Relaxed structures: Fm-3m ZrO2(110) on P-4m2 InGaSb2(112) [zincblende (110)]

3 cells of ZrO2(110) on 1 of InGaSb2(112), with [1-1-2] along [1-10]; the film is strained by +1.8% and +1.0% in the plane and −1.0% along its normal. The learned potential PET-MAD placed the film on the substrate, for up to three pairs of terminations. DFT then relaxed up to 6 Å on each side of the interface, with the rest of the substrate held and the rest of the film rigid, and the same atoms of each slab alone.

The strained slab of Fm-3m ZrO2(110) alone (66 O and 33 Zr atoms), relaxed in r2SCAN+rVV10:
99
Lattice="6.2857 0 0 0 8.9621 0 0 0 32" pbc="T T F"
O 3.503 0.685 6.979
O 1.294 2.254 7.024
O 5.598 3.672 6.979
O 3.389 5.242 7.024
O 1.407 6.659 6.979
O 5.484 8.228 7.024
Zr 5.47 1.528 7.293
Zr 1.28 4.515 7.294
Zr 3.376 7.502 7.293
Zr 2.365 1.494 8.566
Zr 4.46 4.481 8.567
Zr 0.27 7.468 8.566
O 0.222 0.775 8.83
O 4.382 2.303 8.82
O 2.318 3.762 8.83
O 0.192 5.29 8.821
O 4.413 6.75 8.83
O 2.287 8.278 8.82
O 1.806 1.884 10.604
O 3.902 4.872 10.605
O 5.997 7.859 10.604
O 3.935 0.383 10.739
O 6.03 3.371 10.739
O 1.84 6.358 10.739
Zr 5.79 1.318 10.764
Zr 1.599 4.305 10.764
Zr 3.695 7.292 10.765
O 0.522 0.569 12.445
Zr 2.612 1.321 12.444
O 4.703 2.074 12.445
O 2.617 3.556 12.445
Zr 4.707 4.309 12.444
O 0.512 5.061 12.445
O 4.712 6.544 12.445
Zr 0.517 7.296 12.444
O 2.607 8.048 12.445
O 3.665 0.569 14.223
Zr 5.755 1.321 14.223
O 1.56 2.074 14.223
O 5.76 3.556 14.223
Zr 1.565 4.309 14.223
O 3.655 5.061 14.223
O 1.569 6.544 14.223
Zr 3.66 7.296 14.223
O 5.75 8.048 14.223
O 0.522 0.569 16.001
Zr 2.612 1.321 16.001
O 4.703 2.074 16.002
O 2.617 3.556 16.001
Zr 4.707 4.309 16.001
O 0.512 5.061 16.002
O 4.712 6.544 16.001
Zr 0.517 7.296 16.001
O 2.607 8.048 16.002
O 3.665 0.569 17.779
Zr 5.755 1.321 17.779
O 1.56 2.074 17.78
O 5.76 3.556 17.779
Zr 1.565 4.309 17.779
O 3.655 5.061 17.78
O 1.569 6.544 17.779
Zr 3.66 7.296 17.779
O 5.75 8.048 17.78
O 0.522 0.569 19.558
Zr 2.612 1.321 19.558
O 4.703 2.074 19.558
O 2.617 3.556 19.558
Zr 4.707 4.309 19.558
O 0.512 5.061 19.558
O 4.712 6.544 19.558
Zr 0.517 7.296 19.558
O 2.607 8.048 19.558
Zr 5.791 1.314 21.226
Zr 1.601 4.302 21.226
Zr 3.696 7.289 21.226
O 3.945 0.376 21.262
O 6.041 3.363 21.262
O 1.85 6.351 21.262
O 1.817 1.879 21.406
O 3.912 4.866 21.406
O 6.008 7.854 21.406
O 0.182 0.806 23.171
O 4.341 2.331 23.214
O 2.278 3.793 23.171
O 0.151 5.319 23.214
O 4.373 6.78 23.171
O 2.246 8.306 23.214
Zr 2.346 1.505 23.453
Zr 4.441 4.493 23.453
Zr 0.251 7.48 23.453
Zr 5.451 1.541 24.721
Zr 1.261 4.529 24.721
Zr 3.356 7.516 24.721
O 3.501 0.685 25.045
O 1.289 2.26 25.002
O 5.596 3.672 25.045
O 3.384 5.247 25.002
O 1.405 6.659 25.045
O 5.479 8.235 25.002
